Relaxed structures from a DFT study of these cases:
- an O vacancy near the interface of amorphous Al2O3 on amorphous InGa3Zn2O8
- an O vacancy with added N near the interface of amorphous Al2O3 on amorphous InGa3Zn2O8

They can include metastable forms and reference structures, such as a clean host or a free molecule. Learned potentials proposed many of the starting structures, and made any amorphous part.

A periodic cell (Al52Ga30In10NO157Zn20, charge +1), relaxed in r2SCAN:
270
Lattice="11 0 0 0 11 0 0 0 25.3497" pbc="T T T"
Ga 8.348 3.881 0.218
O 7.838 9.377 0.23
O 0.242 9.902 0.28
In 2.491 3.901 0.417
Zn 7.49 0.315 0.727
Zn 3.567 0.73 0.691
O 5.763 7.16 0.885
Ga 9.547 9.096 0.939
Ga 5.542 5.204 0.964
Ga 3.286 7.297 1.01
O 3.677 5.473 1.12
O 5.735 3.169 1.21
O 8.878 5.453 1.189
In 10.9 6.177 1.233
O 1.428 7.728 1.201
O 8.994 2.821 1.596
O 0.339 0.99 1.733
O 2.924 2.324 1.721
Zn 10.938 2.881 1.685
Zn 1.411 9.724 1.889
O 3.223 10.249 1.856
O 6.235 0.362 2.226
O 8.945 10.552 2.161
O 9.83 7.8 2.348
O 0.719 4.501 2.36
Ga 6.012 2.117 2.652
O 3.881 7.85 2.696
O 5.989 5.455 2.816
Zn 8.264 6.437 2.798
Ga 10.265 0.408 3.122
Ga 5.591 7.285 3.112
Zn 8.671 3.753 3.216
O 7.236 8.017 3.218
Ga 2.756 2.047 3.503
Ga 3.811 10.003 3.549
In 7.26 10.034 3.519
O 0.34 9.855 3.599
O 7.301 2.511 3.9
O 4.605 2.557 3.906
O 0.961 6.766 3.906
Zn 4.768 4.604 3.967
Ga 10.693 8.082 3.969
Ga 1.213 4.87 4.107
O 2.813 0.441 4.331
O 10.029 1.841 4.281
O 8.715 5.268 4.322
Zn 2.848 7.145 4.274
O 5.389 9.87 4.481
O 1.689 3.001 4.627
O 3.077 5.213 4.695
O 5.062 7.235 5.035
O 2.932 8.934 4.995
O 8.597 10.711 5.007
Zn 1.487 10.248 5.131
Ga 8.314 1.585 5.172
Ga 5.368 2.47 5.623
O 5.868 4.242 5.713
O 10.167 8.144 5.708
Zn 10.781 2.907 5.836
O 0.513 4.789 5.886
Ga 4.579 8.841 5.948
O 6.619 1.226 6.064
In 7.852 4.985 6.241
Zn 4.861 5.949 6.388
O 8.804 2.896 6.474
In 2.426 4.012 6.569
Zn 10.835 6.456 6.704
O 3.925 2.329 6.847
In 9.138 9.61 6.761
O 1.08 10.434 6.952
O 4.483 10.483 7.004
Zn 2.301 0.903 7.239
Ga 6.284 10.864 7.24
O 7.112 9.247 7.306
O 1.069 2.482 7.419
O 9.217 5.853 7.483
O 6.367 6.091 7.617
O 1.404 7.181 7.627
O 3.721 5.136 7.74
O 4.294 8.09 7.755
O 9.043 0.322 8.048
Ga 1.061 8.908 8.011
In 8.136 2.222 8.454
Ga 4.562 1.933 8.591
O 10.247 8.995 8.566
O 6.214 1.121 8.664
Ga 3.956 9.788 8.714
Zn 2.977 6.742 8.771
In 6.24 7.85 8.819
Ga 5.511 4.88 8.887
O 3.278 0.702 9.018
O 7.185 4.02 8.954
Ga 0.442 2.689 9.17
Zn 8.883 5.149 9.229
O 2.266 9.336 9.36
O 9.727 3.258 9.5
O 4.59 3.362 9.694
O 1.661 3.952 9.816
O 5.454 9.648 9.832
Ga 9.714 10.92 9.774
O 4.867 6.337 9.91
O 0.27 0.972 9.954
O 7.876 7.313 9.965
Ga 9.601 7.923 9.952
O 10.208 6.249 10.322
Zn 1.897 0.034 10.36
Zn 6.509 0.171 10.503
O 8.297 1.001 10.5
Ga 3.137 3.396 10.823
O 2.257 6.919 10.782
O 9.82 9.477 11.036
In 0.816 5.372 11.227
O 2.598 1.82 11.593
In 9.177 2.596 11.642
Zn 7.813 6.319 11.729
Ga 4.344 6.428 11.712
O 5.519 1.149 11.885
O 3.525 4.718 12.045
Zn 3.973 0.221 12.138
O 0.066 3.463 12.061
O 8.257 4.478 12.105
Ga 2.123 8.302 12.051
N 2.404 10.187 12.114
O 6.034 6.917 12.338
Ga 0.989 1.655 12.578
O 10.252 1.047 12.797
Ga 9.812 9.093 12.881
O 3.518 7.519 13.016
O 8.454 7.834 12.965
O 0.531 8.237 13.072
O 0.658 5.591 13.317
O 1.712 10.848 13.276
Ga 6.22 1.913 13.373
Ga 6.683 8.233 13.495
O 8.045 2.134 13.591
O 6.011 3.717 13.631
Zn 4.128 4.141 13.746
O 6.503 10.038 13.702
Al 7.862 4.108 13.798
Al 0.182 4.01 13.897
O 1.341 2.659 14.027
Al 0.656 6.988 14.343
O 9.691 10.015 14.462
Ga 9.443 0.935 14.561
O 9.54 3.99 14.589
O 7.51 5.605 14.771
Al 3.744 7.486 14.839
O 5.499 1.365 15.036
O 4.205 5.687 15.016
O 3.357 9.301 15.049
Al 1.969 10.401 15.036
O 5.764 7.601 15.068
Al 6.454 10.839 15.248
O 2.093 6.787 15.282
O 10.313 7.241 15.409
O 3.309 3.402 15.469
Al 5.889 5.768 15.592
Al 1.494 2.452 15.787
O 0.853 4.26 15.799
Al 2.552 5.099 15.836
Al 8.733 6.493 15.777
O 8.032 0.381 15.866
O 2.3 0.877 15.922
O 10.54 1.875 15.896
Al 9.945 8.98 15.972
O 0.692 9.616 16.005
Al 4.809 2.679 16.128
O 8.254 8.23 16.084
Al 9.817 3.532 16.377
O 5.844 4.104 16.457
O 5.739 9.813 16.468
Al 6.583 8.219 16.712
Al 4.073 9.377 16.687
O 9.016 5.149 16.938
O 8.135 2.847 16.967
O 4.075 7.657 16.972
O 6.732 6.365 17.146
Al 7.346 4.391 17.368
Al 8.018 1.178 17.452
O 4.376 1.906 17.615
O 2.634 5.277 17.584
O 2.946 10.19 17.645
O 1.631 2.531 17.711
Al 1.194 9.612 17.736
Al 2.753 1 17.888
Al 2.92 6.96 18.118
O 10.244 9.113 18.071
O 10.418 3.457 18.174
O 1.462 7.948 18.208
O 6.595 0.603 18.321
Al 1.268 4.311 18.338
O 6.888 8.537 18.44
O 9.421 0.791 18.463
Al 10.991 1.776 18.497
O 0.97 0.197 18.552
O 0.199 5.715 18.589
Al 9.532 5.053 18.935
Al 7.309 6.836 18.911
Al 10.824 7.428 18.931
O 9.061 6.864 19.045
O 7.566 4.776 19.082
Al 5.198 1.557 19.191
Al 9.513 10.227 19.334
Al 6.439 10.061 19.367
O 3.465 0.942 19.648
O 4.798 9.348 19.672
O 3.522 6.789 19.752
O 6.006 2.917 20.123
O 1.973 4.215 20.051
O 6.026 6.447 20.081
O 0.553 1.888 20.213
O 8.017 10.046 20.224
Al 1.063 0.14 20.458
Al 6.208 4.707 20.522
O 5.772 0.466 20.616
Al 4.966 7.825 20.644
O 2.191 9.739 20.598
O 9.835 4.698 20.664
O 0.245 7.506 20.656
Al 3.866 10.493 20.674
Al 3.001 5.489 20.805
O 10.512 10.318 20.752
Al 1.374 3.012 21.234
O 4.435 4.628 21.417
Al 6.616 1.823 21.478
Al 0.093 5.831 21.512
Al 1.792 8.141 21.525
O 6.297 8.552 21.663
O 1.846 6.234 21.904
O 3.652 8.136 21.905
Al 7.659 9.55 21.896
O 8.298 2.334 21.977
O 7.239 4.881 22.035
Al 8.926 4.202 22.14
O 2.756 2.433 22.243
O 1.075 0.402 22.261
O 0.474 3.965 22.38
O 3.987 10.907 22.495
Al 10.687 10.177 22.574
Al 4.184 3.391 22.667
O 9.162 9.055 22.71
O 5.677 2.458 22.848
O 9.85 6.036 22.761
O 7.156 0.075 22.864
Al 2.549 0.809 23.043
O 0.873 8.824 23.031
Al 8.487 1.332 23.462
Al 6.629 5.755 23.463
Al 9.299 7.472 23.539
Al 4.258 7.899 23.514
O 5.058 6.383 23.59
Al 5.436 10.772 23.556
O 10.008 0.476 23.864
O 9.303 3.779 23.938
O 7.639 7.1 24.044
Al 0.069 3.977 24.057
O 5.42 9.118 24.207
O 4.067 3.466 24.43
O 2.136 0.547 24.703
O 2.912 8.025 24.663
Al 5.738 2.591 24.77
O 6.675 4.543 24.827
Al 1.072 8.397 24.778
O 5.153 0.855 24.921
O 7.561 1.905 24.875
O 0.938 5.177 25.007
O 10.295 7.704 24.996
O 0.555 2.608 25.071
Al 6.648 8.169 25.094
Al 0.418 0.761 25.213

A periodic cell (Al52Ga30In10NO157Zn20, charge +1), relaxed in r2SCAN:
270
Lattice="11 0 0 0 11 0 0 0 25.3497" pbc="T T T"
Ga 8.339 3.901 0.228
O 7.853 9.378 0.216
O 0.262 9.91 0.293
In 2.498 3.915 0.429
Zn 7.534 0.33 0.73
Zn 3.581 0.655 0.687
O 5.582 7.187 0.689
Ga 9.562 9.099 0.934
Ga 5.522 5.249 0.99
O 8.895 5.479 1.13
Ga 3.413 7.353 1.059
O 5.777 3.204 1.221
O 3.662 5.477 1.176
In 10.933 6.198 1.213
O 1.488 7.729 1.212
O 8.948 2.826 1.617
O 2.956 2.283 1.655
Zn 10.899 2.884 1.685
O 0.314 1 1.77
O 3.275 10.092 1.764
Zn 1.419 9.707 1.913
O 8.928 10.552 2.142
O 6.22 0.327 2.188
O 0.734 4.499 2.298
O 9.812 7.786 2.319
Ga 5.977 2.074 2.617
O 5.962 5.538 2.838
Zn 8.232 6.373 2.759
O 3.916 7.826 2.849
Ga 10.222 0.395 3.157
O 7.206 7.977 3.191
Zn 8.661 3.583 3.326
Ga 2.773 2.006 3.437
Ga 5.574 7.279 3.501
Ga 3.824 9.846 3.502
In 7.223 10.005 3.503
O 0.318 9.838 3.582
O 4.593 2.529 3.847
Zn 4.718 4.552 3.899
O 0.931 6.766 3.921
Ga 10.654 8.079 3.949
O 7.188 2.392 3.993
Ga 1.221 4.849 4.044
O 2.823 0.345 4.138
O 9.898 1.88 4.27
O 8.675 5.199 4.283
Zn 2.775 7.154 4.449
O 1.672 2.952 4.52
O 5.369 9.779 4.495
O 3.052 5.206 4.624
O 8.639 10.663 4.921
O 2.922 8.944 5.144
Zn 1.532 10.344 5.087
Ga 8.23 1.469 5.277
O 5.055 7.231 5.309
Ga 5.497 2.406 5.532
O 5.868 4.245 5.605
O 9.981 8.009 5.634
Zn 10.624 2.922 5.826
O 0.442 4.716 5.777
Ga 4.583 8.924 6.128
O 6.592 1.068 6.189
In 7.789 4.95 6.185
O 8.683 2.856 6.523
In 2.371 3.809 6.461
Zn 4.762 5.761 6.485
Zn 10.738 6.357 6.554
O 0.459 10.369 6.63
O 4.021 2.427 6.655
In 9.014 9.54 6.686
O 6.974 9.098 7.118
O 0.861 2.429 7.326
O 4.457 10.454 7.292
O 9.173 5.756 7.447
O 1.274 7.164 7.449
Zn 1.635 0.605 7.59
Ga 6.292 10.773 7.62
O 3.419 5.113 7.654
O 6.311 5.891 7.682
Ga 0.798 8.853 7.726
O 4.21 8.003 7.971
O 8.681 0.186 8.105
Ga 4.417 1.989 8.389
In 8.062 2.226 8.534
O 10.086 8.926 8.494
Zn 2.786 6.637 8.665
O 2.03 9.856 8.657
O 6.089 1.279 8.77
In 6.271 7.757 8.754
O 2.833 1.331 8.924
Ga 3.929 9.583 9.015
Ga 0.457 2.679 9.149
Ga 5.678 4.82 9.142
Zn 8.959 5.111 9.247
O 7.308 4.017 9.287
O 9.751 3.219 9.501
O 5.801 9.756 9.55
O 4.575 3.386 9.612
O 0.197 0.882 9.765
O 1.63 3.956 9.795
Ga 9.59 10.905 9.765
Ga 9.562 7.909 9.947
O 4.998 6.296 10.015
O 7.859 7.264 9.97
Zn 1.937 0.178 10.278
O 10.195 6.246 10.314
Zn 6.407 0.299 10.604
O 8.268 1.043 10.565
O 2.143 6.91 10.554
Ga 3.123 3.352 10.737
N 3.161 9.772 10.898
O 9.813 9.476 10.999
In 0.818 5.367 11.199
O 2.511 1.787 11.539
In 9.236 2.61 11.655
Zn 7.884 6.3 11.742
Ga 4.499 6.357 11.784
Ga 2.266 8.331 11.766
O 5.358 1.036 12.04
O 3.559 4.676 12.006
O 0.063 3.524 12.082
O 8.288 4.471 12.145
Zn 3.694 0.147 12.318
O 6.138 6.896 12.445
O 10.334 1.044 12.824
Ga 1.105 1.537 12.762
Ga 9.917 9.118 12.844
O 3.538 7.529 12.914
O 0.712 8.346 12.923
O 8.576 7.829 12.965
O 0.732 5.646 13.291
Ga 6.228 1.868 13.395
O 2.046 10.982 13.379
Ga 6.821 8.25 13.539
O 8.076 2.118 13.61
O 6.029 3.683 13.636
Zn 4.136 4.111 13.73
Al 7.881 4.085 13.819
O 6.647 10.046 13.76
Al 0.214 4.066 13.854
O 1.407 2.756 14.045
Al 0.791 7.096 14.229
O 9.768 10.022 14.439
Ga 9.494 0.945 14.576
O 9.589 4.032 14.595
O 7.553 5.602 14.784
Al 3.811 7.523 14.76
O 4.259 5.719 14.955
O 5.575 1.369 15.105
O 5.827 7.627 15.079
O 3.463 9.313 15.062
Al 2.092 10.469 15.059
O 2.17 6.846 15.246
O 10.419 7.294 15.292
Al 6.54 10.852 15.295
O 3.362 3.445 15.492
Al 5.927 5.801 15.594
Al 8.862 6.49 15.68
Al 1.558 2.51 15.809
Al 2.601 5.157 15.827
O 8.127 0.386 15.904
O 10.606 1.91 15.9
O 0.9 4.309 15.85
Al 10.033 8.995 15.936
O 2.375 0.938 15.995
O 0.78 9.653 15.996
Al 4.867 2.71 16.142
O 8.347 8.201 16.072
Al 9.892 3.577 16.373
O 5.891 4.14 16.454
O 5.827 9.815 16.505
Al 6.673 8.216 16.718
Al 4.158 9.367 16.705
O 9.092 5.209 16.927
O 8.195 2.897 16.955
O 4.16 7.661 17.02
O 6.76 6.379 17.171
Al 7.406 4.455 17.342
Al 8.083 1.231 17.462
O 4.43 1.961 17.639
O 2.687 5.319 17.583
O 3.026 10.207 17.645
O 1.679 2.572 17.739
Al 1.268 9.641 17.727
Al 2.814 1.033 17.886
Al 2.981 6.99 18.131
O 10.302 9.133 18.064
O 10.463 3.494 18.181
O 1.52 7.978 18.224
O 6.655 0.641 18.324
Al 1.313 4.346 18.314
O 6.969 8.558 18.449
O 9.479 0.827 18.476
Al 0.049 1.808 18.493
O 1.029 0.22 18.551
O 0.249 5.752 18.6
Al 9.58 5.077 18.937
Al 7.361 6.849 18.917
Al 10.87 7.465 18.925
O 7.623 4.805 19.072
O 9.115 6.891 19.078
Al 5.252 1.587 19.195
Al 6.497 10.088 19.348
Al 9.563 10.25 19.322
O 3.516 0.966 19.65
O 4.86 9.361 19.686
O 3.569 6.81 19.772
O 6.066 2.936 20.129
O 1.99 4.247 20.052
O 6.075 6.464 20.09
O 0.585 1.903 20.217
O 8.065 10.082 20.225
Al 1.101 0.158 20.452
Al 6.257 4.72 20.515
O 5.815 0.482 20.615
Al 4.998 7.826 20.648
O 2.239 9.763 20.595
O 9.874 4.715 20.666
O 0.292 7.518 20.664
O 10.561 10.308 20.746
Al 3.914 10.523 20.672
Al 3.039 5.498 20.799
Al 1.397 3.035 21.233
O 4.465 4.623 21.396
Al 6.658 1.838 21.486
Al 0.123 5.829 21.53
Al 1.837 8.183 21.538
O 6.353 8.582 21.642
O 1.882 6.266 21.892
O 3.688 8.181 21.906
Al 7.711 9.598 21.898
O 8.34 2.354 21.974
O 7.277 4.89 22.031
Al 8.958 4.21 22.139
O 1.1 0.42 22.254
O 2.772 2.457 22.25
O 0.496 3.987 22.384
O 4.012 10.947 22.488
Al 10.726 10.197 22.582
Al 4.211 3.405 22.666
O 9.198 9.073 22.713
O 5.702 2.468 22.849
O 9.867 6.053 22.759
O 7.192 0.114 22.855
Al 2.566 0.831 23.047
O 0.917 8.845 23.039
O 5.087 6.41 23.423
Al 8.528 1.376 23.474
Al 6.662 5.767 23.452
Al 9.323 7.489 23.546
Al 4.277 7.928 23.522
Al 5.464 10.831 23.541
O 10.032 0.491 23.87
O 9.313 3.777 23.941
O 7.654 7.121 24.039
Al 0.082 3.973 24.066
O 5.46 9.16 24.143
O 4.092 3.511 24.426
O 2.14 0.548 24.7
O 2.954 8.029 24.674
Al 5.745 2.623 24.779
O 6.667 4.582 24.83
Al 1.125 8.407 24.796
O 5.159 0.886 24.917
O 7.573 1.926 24.876
O 0.958 5.184 24.981
O 10.336 7.719 24.986
O 0.549 2.607 25.087
Al 6.649 8.203 25.066
Al 0.433 0.763 25.242

A periodic cell (Al52Ga30In10NO157Zn20, charge +1), relaxed in r2SCAN:
270
Lattice="11 0 0 0 11 0 0 0 25.3497" pbc="T T T"
Ga 8.355 3.863 0.215
O 7.87 9.372 0.222
O 0.28 9.901 0.303
In 2.497 3.881 0.426
Zn 7.538 0.309 0.707
Zn 3.591 0.746 0.722
O 5.842 7.145 0.902
Ga 9.573 9.09 0.935
Ga 5.569 5.194 0.952
Ga 3.26 7.254 1.007
O 3.701 5.454 1.107
O 5.756 3.158 1.214
O 8.871 5.451 1.152
In 10.882 6.165 1.185
O 1.425 7.724 1.198
O 8.99 2.817 1.613
O 0.345 1.008 1.749
Zn 10.941 2.896 1.707
O 2.93 2.331 1.766
Zn 1.458 9.677 1.906
O 3.159 10.464 2.098
O 6.281 0.353 2.188
O 8.985 10.538 2.155
O 9.841 7.772 2.336
O 0.709 4.538 2.353
Ga 6.032 2.09 2.644
O 3.894 7.87 2.64
O 6.01 5.449 2.803
Zn 8.249 6.398 2.777
Ga 5.61 7.303 3.03
Ga 10.29 0.396 3.135
O 7.266 8.011 3.231
Zn 8.671 3.695 3.258
Ga 2.751 2.023 3.546
In 7.292 10.034 3.491
O 0.364 9.836 3.611
Ga 3.791 10.148 3.748
O 4.625 2.494 3.91
Zn 4.795 4.569 3.938
O 1.06 6.818 3.912
Ga 10.716 8.046 3.935
O 7.285 2.451 3.954
Ga 1.256 4.929 4.085
O 10.025 1.844 4.274
O 8.735 5.247 4.307
Zn 2.961 7.19 4.281
O 5.442 9.96 4.48
O 1.677 3.061 4.578
O 2.732 0.533 4.656
O 3.13 5.227 4.683
O 5.102 7.273 4.987
O 8.646 10.681 4.993
O 3.026 8.967 5.059
Ga 8.355 1.553 5.23
Zn 1.4 10.027 5.224
Ga 5.487 2.453 5.596
O 5.907 4.25 5.667
O 10.266 8.148 5.702
Zn 10.821 2.942 5.782
O 0.546 4.844 5.872
Ga 4.79 8.883 5.976
O 6.721 1.258 6.201
In 7.859 5.005 6.226
Zn 4.867 5.961 6.32
O 8.864 2.903 6.5
In 2.45 4.025 6.54
Zn 10.866 6.455 6.746
In 9.04 9.457 6.708
Zn 2.511 0.892 6.811
O 3.99 2.387 6.778
O 4.663 10.548 6.992
O 7.004 9.102 7.122
O 1.208 10.407 7.054
O 1.113 2.471 7.308
Ga 6.492 10.874 7.438
O 9.185 5.944 7.459
O 6.339 6.084 7.579
O 3.725 5.17 7.7
O 1.372 7.22 7.739
O 4.294 8.135 7.728
O 8.599 0.156 8.032
Ga 1.042 8.938 8.116
Ga 4.5 1.947 8.54
In 8.063 2.281 8.468
O 10.202 9.069 8.601
Ga 4.066 9.865 8.653
O 3.227 0.664 8.842
O 6.156 1.21 8.761
Zn 2.992 6.75 8.785
In 6.219 7.81 8.797
Ga 5.437 4.881 8.855
Ga 0.349 2.743 8.991
O 7.119 4.065 8.958
Zn 8.803 5.224 9.213
O 9.671 3.338 9.434
O 2.504 9.147 9.463
O 0.037 0.992 9.654
O 4.485 3.364 9.661
O 5.61 9.696 9.692
Ga 9.541 10.879 9.716
O 1.586 3.925 9.751
O 4.83 6.344 9.894
O 7.84 7.229 9.95
Ga 9.533 7.934 9.984
Zn 1.76 0.443 10.126
O 10.213 6.289 10.265
O 8.242 1.057 10.498
Zn 6.407 0.265 10.593
Ga 3.042 3.396 10.8
O 2.25 6.774 10.784
N 2.346 9.771 10.866
O 9.649 9.493 11.043
In 0.732 5.321 11.204
O 2.446 1.77 11.47
In 9.2 2.579 11.642
Ga 4.233 6.43 11.693
Zn 7.706 6.269 11.754
Ga 2.011 8.266 11.935
O 5.267 0.963 11.985
O 3.498 4.672 12.044
Zn 3.596 0.041 12.149
O 0.007 3.501 12.062
O 8.2 4.443 12.097
O 5.941 6.928 12.332
O 10.289 1.01 12.813
Ga 1.072 1.445 12.764
Ga 9.74 9.082 12.884
O 3.439 7.622 12.973
O 8.407 7.793 12.96
O 0.493 8.265 13.027
O 0.644 5.601 13.31
O 2.027 10.899 13.338
Ga 6.136 1.798 13.36
O 7.998 2.05 13.546
Ga 6.645 8.23 13.493
O 5.976 3.62 13.612
Zn 4.12 4.111 13.743
O 6.548 10.033 13.743
Al 7.811 4.041 13.786
Al 0.156 4.005 13.858
O 1.361 2.691 14.016
Al 0.659 7.011 14.31
O 9.672 10.001 14.462
Ga 9.42 0.922 14.567
O 9.509 3.943 14.564
O 7.479 5.568 14.755
Al 3.724 7.507 14.8
O 4.187 5.699 14.966
O 5.501 1.34 15.088
O 5.75 7.599 15.069
O 3.395 9.289 15.105
Al 2.039 10.436 15.051
O 2.085 6.806 15.269
Al 6.464 10.826 15.291
O 10.311 7.247 15.373
O 3.302 3.413 15.485
Al 5.862 5.773 15.589
Al 8.731 6.481 15.727
Al 1.499 2.472 15.794
O 0.832 4.263 15.796
Al 2.534 5.114 15.823
O 8.047 0.371 15.896
O 10.545 1.871 15.884
O 2.317 0.905 15.983
Al 9.956 8.976 15.97
O 0.712 9.634 15.986
Al 4.804 2.675 16.138
O 8.258 8.209 16.079
Al 9.822 3.533 16.361
O 5.83 4.111 16.449
O 5.757 9.795 16.508
Al 6.594 8.201 16.721
Al 4.094 9.346 16.738
O 9.021 5.156 16.91
O 8.13 2.854 16.957
O 4.106 7.63 17.02
O 6.729 6.355 17.145
Al 7.346 4.406 17.345
Al 8.025 1.192 17.466
O 4.377 1.927 17.641
O 2.629 5.281 17.575
O 1.625 2.547 17.73
Al 1.205 9.617 17.72
O 2.96 10.188 17.665
Al 2.757 1.007 17.89
Al 2.923 6.953 18.133
O 10.248 9.115 18.061
O 10.406 3.459 18.173
O 1.466 7.951 18.206
O 6.601 0.61 18.333
Al 1.277 4.312 18.343
O 9.427 0.802 18.476
Al 10.997 1.783 18.505
O 6.906 8.525 18.451
O 0.974 0.196 18.555
O 0.208 5.712 18.597
Al 9.539 5.046 18.929
Al 7.32 6.824 18.912
Al 10.83 7.427 18.928
O 9.072 6.857 19.049
O 7.572 4.776 19.069
Al 5.202 1.56 19.202
Al 9.526 10.231 19.332
Al 6.453 10.057 19.358
O 3.466 0.943 19.664
O 4.814 9.345 19.679
O 3.522 6.786 19.768
O 6.015 2.917 20.136
O 1.986 4.215 20.059
O 6.035 6.441 20.087
O 0.562 1.884 20.221
O 8.027 10.047 20.224
Al 1.082 0.138 20.457
Al 6.222 4.702 20.522
O 5.777 0.464 20.627
Al 4.978 7.821 20.649
O 2.209 9.735 20.609
O 9.842 4.694 20.663
O 0.257 7.504 20.655
Al 3.882 10.494 20.68
Al 3.011 5.486 20.822
O 10.527 10.318 20.752
Al 1.391 3.005 21.236
O 4.447 4.629 21.438
Al 6.626 1.819 21.484
Al 0.103 5.827 21.504
Al 1.807 8.135 21.524
O 6.306 8.546 21.681
O 1.851 6.231 21.915
O 3.666 8.124 21.917
Al 7.668 9.549 21.894
O 8.312 2.328 21.978
O 7.254 4.875 22.035
Al 8.942 4.194 22.139
O 1.091 0.399 22.27
O 2.767 2.425 22.255
O 0.482 3.953 22.377
O 3.999 10.898 22.509
Al 10.702 10.178 22.571
Al 4.196 3.383 22.677
O 9.175 9.056 22.705
O 9.868 6.027 22.763
O 7.171 0.071 22.873
O 5.688 2.448 22.858
O 0.887 8.825 23.031
Al 2.563 0.801 23.057
Al 8.508 1.329 23.461
Al 6.643 5.749 23.461
Al 9.315 7.471 23.523
Al 4.276 7.901 23.525
O 5.076 6.386 23.629
Al 5.45 10.768 23.565
O 10.026 0.471 23.881
O 9.321 3.764 23.94
O 7.659 7.094 24.03
Al 0.087 3.969 24.053
O 5.437 9.117 24.226
O 4.076 3.45 24.442
O 2.163 0.541 24.728
O 2.927 8.034 24.675
Al 5.751 2.583 24.772
O 6.683 4.525 24.817
Al 1.085 8.405 24.771
O 5.158 0.849 24.932
O 7.58 1.904 24.872
O 0.962 5.174 24.993
O 10.31 7.713 24.983
O 0.578 2.611 25.086
Al 6.679 8.162 25.086
Al 0.44 0.761 25.237
